Relaxed structures: Fm-3m Na2O(110) on P4/nmm WO3(001)

4 cells of Na2O(110) on 3 of WO3(001), with [1-10] along [110]; the film is strained by +3.0% and −2.9% in the plane and +0.5% along its normal. The learned potential PET-MAD placed the film on the substrate, for up to three pairs of terminations. DFT then relaxed up to 6 Å on each side of the interface, with the rest of the substrate held and the rest of the film rigid, and the same atoms of each slab alone.

The interface (80 Na, 148 O and 36 W atoms), relaxed in r2SCAN+rVV10:
264
Lattice="5.3025 5.3025 0 -10.6049 5.3025 0 0 0 56" pbc="T T F"
O 0 2.65 6.808
O -5.303 7.953 6.808
O 0 7.953 6.808
W -5.297 2.653 8.492
W 0.006 2.653 8.492
W -5.297 7.955 8.492
O -1.353 1.298 8.769
O -6.662 3.998 8.758
O -3.957 4.006 8.757
O -1.36 3.998 8.758
O 1.346 4.006 8.757
O 3.942 3.998 8.758
O -9.254 6.601 8.767
O -6.656 6.601 8.769
O -3.952 6.601 8.767
O -1.353 6.601 8.769
O 1.351 6.601 8.767
O -3.957 9.309 8.757
W -7.949 5.304 9.184
W -2.647 5.304 9.184
W 2.656 5.304 9.184
O -5.305 2.655 10.815
O -0.003 2.655 10.815
O -5.305 7.958 10.815
O -7.952 5.3 10.901
O -2.65 5.3 10.901
O 2.653 5.3 10.901
W -5.302 2.651 12.57
W 0 2.651 12.57
W -5.302 7.954 12.57
O -1.326 1.326 12.827
O 1.326 1.326 12.827
O -6.628 3.977 12.827
O -3.977 3.977 12.827
O -1.326 3.977 12.827
O 1.326 3.977 12.827
O 3.977 3.977 12.827
O -6.628 6.628 12.827
O -3.977 6.628 12.827
O -1.326 6.628 12.827
O 1.326 6.628 12.827
O -3.977 9.279 12.827
W -7.954 5.303 13.083
W -2.651 5.303 13.083
W 2.651 5.303 13.083
O -5.302 2.651 14.737
O 0 2.651 14.737
O -5.302 7.954 14.737
O -7.954 5.303 14.836
O -2.651 5.303 14.836
O 2.651 5.303 14.836
W -5.302 2.651 16.49
W 0 2.651 16.49
W -5.302 7.954 16.49
O -1.326 1.326 16.747
O 1.326 1.326 16.747
O -6.628 3.977 16.747
O -3.977 3.977 16.747
O -1.326 3.977 16.747
O 1.326 3.977 16.747
O 3.977 3.977 16.747
O -6.628 6.628 16.747
O -3.977 6.628 16.747
O -1.326 6.628 16.747
O 1.326 6.628 16.747
O -3.977 9.279 16.747
W -7.954 5.303 17.003
W -2.651 5.303 17.003
W 2.651 5.303 17.003
O -5.302 2.651 18.658
O 0 2.651 18.658
O -5.302 7.954 18.658
O -7.954 5.303 18.757
O -2.651 5.303 18.757
O 2.651 5.303 18.757
W -5.302 2.651 20.411
W 0 2.651 20.411
W -5.302 7.954 20.411
O -1.326 1.326 20.667
O 1.326 1.326 20.667
O -6.628 3.977 20.667
O -3.977 3.977 20.667
O -1.326 3.977 20.667
O 1.326 3.977 20.667
O 3.977 3.977 20.667
O -6.628 6.628 20.667
O -3.977 6.628 20.667
O -1.326 6.628 20.667
O 1.326 6.628 20.667
O -3.977 9.279 20.667
W -7.954 5.303 20.924
W -2.651 5.303 20.924
W 2.651 5.303 20.924
O -5.302 2.651 22.578
O 0 2.651 22.578
O -5.302 7.954 22.578
O -7.954 5.303 22.677
O -2.651 5.303 22.677
O 2.651 5.303 22.677
W -5.302 2.651 24.331
W 0 2.651 24.331
W -5.302 7.954 24.331
O -1.326 1.326 24.588
O 1.326 1.326 24.588
O -6.628 3.977 24.588
O -3.977 3.977 24.588
O -1.326 3.977 24.588
O 1.326 3.977 24.588
O 3.977 3.977 24.588
O -6.628 6.628 24.588
O -3.977 6.628 24.588
O -1.326 6.628 24.588
O 1.326 6.628 24.588
O -3.977 9.279 24.588
W -7.952 5.295 24.831
W -2.641 5.31 24.818
W 2.65 5.308 24.868
O -0.034 7.833 26.479
O -5.341 8.088 26.496
O -0.032 2.647 26.557
O -8.033 5.346 26.595
O -2.584 5.337 26.578
O 2.726 5.262 26.633
O -6.501 4.118 28.219
W -5.333 7.972 28.212
W -5.279 2.644 28.294
W 0.057 2.62 28.275
O -3.788 3.821 28.255
O 1.257 6.433 28.402
O -4.167 6.539 28.41
O -9.404 6.494 28.634
O -1.469 6.689 28.609
O -6.759 6.826 28.589
O 1.428 3.789 28.74
W -7.894 5.21 28.711
W -2.711 5.286 28.663
O -3.872 9.112 28.749
O -6.482 9.421 28.681
O -1.176 4.035 28.801
W 2.685 5.338 28.84
O -1.388 1.491 28.878
O -5.223 2.72 30.188
Na 0.048 5.583 30.203
O -7.494 5.104 30.418
O -3.073 5.297 30.396
O 2.427 5.352 30.584
Na -2.268 3.175 30.903
Na -7.45 7.395 30.881
Na -5.245 4.86 31.179
Na -1.82 7.078 31.337
Na -3.884 9.358 31.483
Na 4.545 5.645 31.626
O -5.889 8.606 31.728
Na 0.996 3.508 31.827
O -9.283 6.495 31.812
O -0.944 4.806 31.985
Na -7.592 5.148 33.331
Na -2.841 5.481 33.323
Na -4.92 7.403 33.339
O -2.638 7.961 33.335
O -5.218 5.139 33.516
Na 1.604 6.005 33.499
Na -5.717 2.963 33.644
Na 3.635 4.032 33.603
O -1.455 1.2 33.705
Na -0.954 3.511 33.77
Na 0.865 1.578 33.869
O 1.371 3.814 33.976
Na -3.631 8.846 35.393
Na -4.279 4.239 35.501
Na -6.243 6.141 35.505
Na -1.726 6.827 35.502
O 0.598 7.199 35.49
Na -2.405 2.181 35.552
O -2.01 4.526 35.584
Na 0.315 4.892 35.636
Na 4.907 5.451 35.578
O -8.597 5.822 35.566
O -5.93 8.45 35.571
Na 2.386 2.819 35.677
O -1.328 1.191 37.504
Na 0.997 1.519 37.506
Na -5.631 2.844 37.506
Na -1 3.515 37.506
O 1.323 3.842 37.504
Na 3.648 4.17 37.506
Na -7.628 4.841 37.506
O -5.305 5.168 37.504
Na -2.98 5.496 37.506
Na 1.651 6.167 37.506
Na -4.977 7.492 37.506
O -2.654 7.819 37.504
Na -0.337 0.201 39.446
Na -2.317 2.182 39.447
Na 2.314 2.852 39.446
Na -4.314 4.178 39.446
O -1.991 4.505 39.445
Na 0.334 4.833 39.447
O -8.619 5.831 39.445
Na -6.294 6.158 39.447
Na -1.663 6.829 39.446
O 0.66 7.156 39.445
O -5.968 8.482 39.445
Na -3.642 8.81 39.447
O -1.328 1.191 41.386
Na 0.997 1.519 41.387
Na -5.631 2.844 41.387
Na -1 3.515 41.387
O 1.323 3.842 41.386
Na 3.648 4.17 41.387
Na -7.628 4.841 41.387
O -5.305 5.168 41.386
Na -2.98 5.496 41.387
Na 1.651 6.167 41.387
Na -4.977 7.492 41.387
O -2.654 7.819 41.386
Na -0.337 0.201 43.328
Na -2.317 2.182 43.328
Na 2.314 2.852 43.328
Na -4.314 4.178 43.328
O -1.991 4.505 43.326
Na 0.334 4.833 43.328
O -8.619 5.831 43.326
Na -6.294 6.158 43.328
Na -1.663 6.829 43.328
O 0.66 7.156 43.326
O -5.968 8.482 43.326
Na -3.642 8.81 43.328
O -1.326 1.192 45.241
O 1.325 3.843 45.241
O -5.303 5.168 45.241
O -2.651 7.82 45.241
Na 0.999 1.52 45.262
Na -5.629 2.846 45.262
Na -0.996 3.512 45.261
Na 3.65 4.171 45.262
Na -7.624 4.838 45.261
Na -2.978 5.497 45.262
Na 1.656 6.163 45.261
Na -4.973 7.489 45.261
Na -0.337 0.203 47.19
Na -2.317 2.182 47.191
Na 2.314 2.854 47.19
Na -4.314 4.179 47.19
Na 0.334 4.834 47.191
Na -6.294 6.159 47.191
Na -1.663 6.831 47.19
Na -3.642 8.81 47.191
O -1.989 4.505 47.279
O -8.617 5.831 47.279
O 0.662 7.157 47.279
O -5.966 8.482 47.279
O -1.324 1.193 49
O 1.327 3.844 49
O -5.301 5.17 49
O -2.649 7.821 49
Na 0.923 1.603 49.183
Na -5.705 2.929 49.183
Na -0.911 3.428 49.18
Na 3.574 4.255 49.183
Na -7.54 4.754 49.18
Na -3.054 5.58 49.183
Na 1.74 6.08 49.18
Na -4.888 7.405 49.18

The strained slab of Fm-3m Na2O(110) alone (80 Na and 40 O atoms), relaxed in r2SCAN+rVV10:
120
Lattice="5.3025 5.3025 0 -10.6049 5.3025 0 0 0 30.72" pbc="T T F"
Na -0.238 0.208 6.598
Na -2.384 2.356 6.594
Na 2.412 2.858 6.598
Na -4.218 4.182 6.6
Na 0.268 5.005 6.598
Na -6.358 6.335 6.592
Na -1.566 6.832 6.595
Na -3.706 8.987 6.593
O -1.978 4.596 6.78
O -8.605 5.925 6.779
O 0.672 7.247 6.78
O -5.954 8.576 6.779
O -1.317 1.284 8.501
O 1.336 3.935 8.504
O -5.294 5.259 8.502
O -2.644 7.912 8.5
Na 1.006 1.613 8.591
Na -5.625 2.936 8.591
Na -0.984 3.607 8.59
Na 3.656 4.265 8.589
Na -7.613 4.933 8.59
Na -2.972 5.59 8.59
Na 1.666 6.257 8.593
Na -4.965 7.583 8.591
Na -0.33 0.294 10.52
Na -2.311 2.279 10.517
Na 2.323 2.945 10.517
Na -4.306 4.271 10.516
O -1.982 4.599 10.539
Na 0.34 4.928 10.518
O -8.611 5.925 10.537
Na -6.288 6.254 10.518
Na -1.655 6.921 10.519
O 0.668 7.25 10.539
O -5.958 8.576 10.539
Na -3.636 8.906 10.514
O -1.321 1.285 12.45
O 1.33 3.936 12.45
O -5.298 5.262 12.45
O -2.647 7.913 12.45
Na 1.004 1.612 12.452
Na -5.624 2.938 12.452
Na -0.993 3.609 12.451
Na 3.655 4.264 12.452
Na -7.622 4.935 12.451
Na -2.973 5.589 12.452
Na 1.658 6.26 12.451
Na -4.97 7.586 12.451
Na -0.331 0.295 14.392
Na -2.31 2.275 14.392
Na 2.321 2.946 14.392
Na -4.307 4.272 14.392
O -1.984 4.599 14.39
Na 0.341 4.926 14.392
O -8.612 5.925 14.39
Na -6.287 6.252 14.392
Na -1.656 6.923 14.392
O 0.667 7.25 14.39
O -5.961 8.576 14.39
Na -3.636 8.903 14.392
O -1.321 1.285 16.331
Na 1.004 1.612 16.333
Na -5.624 2.938 16.333
Na -0.993 3.609 16.333
O 1.33 3.936 16.331
Na 3.655 4.264 16.333
Na -7.622 4.935 16.333
O -5.298 5.262 16.331
Na -2.973 5.589 16.333
Na 1.658 6.26 16.333
Na -4.97 7.586 16.333
O -2.647 7.913 16.331
Na -0.331 0.295 18.273
Na -2.31 2.275 18.274
Na 2.321 2.946 18.273
Na -4.307 4.272 18.273
O -1.984 4.599 18.272
Na 0.341 4.926 18.274
O -8.612 5.925 18.272
Na -6.287 6.252 18.274
Na -1.656 6.923 18.273
O 0.667 7.25 18.272
O -5.961 8.576 18.272
Na -3.636 8.903 18.274
O -1.319 1.285 20.187
Na 1.005 1.614 20.208
Na -5.623 2.939 20.208
Na -0.989 3.606 20.207
O 1.332 3.936 20.187
Na 3.656 4.265 20.208
Na -7.617 4.931 20.207
O -5.296 5.262 20.187
Na -2.972 5.591 20.208
Na 1.662 6.257 20.207
Na -4.966 7.582 20.207
O -2.645 7.913 20.187
Na -0.331 0.296 22.136
Na -2.31 2.276 22.136
Na 2.321 2.947 22.136
Na -4.307 4.273 22.136
Na 0.341 4.927 22.136
Na -6.287 6.253 22.136
Na -1.656 6.924 22.136
Na -3.636 8.904 22.136
O -1.982 4.599 22.224
O -8.611 5.925 22.224
O 0.669 7.25 22.224
O -5.959 8.576 22.224
O -1.317 1.287 23.946
O 1.334 3.938 23.946
O -5.294 5.264 23.946
O -2.643 7.915 23.946
Na 0.93 1.697 24.128
Na -5.699 3.023 24.128
Na -0.905 3.522 24.126
Na 3.581 4.348 24.128
Na -7.533 4.848 24.126
Na -3.047 5.674 24.128
Na 1.746 6.173 24.126
Na -4.882 7.499 24.126
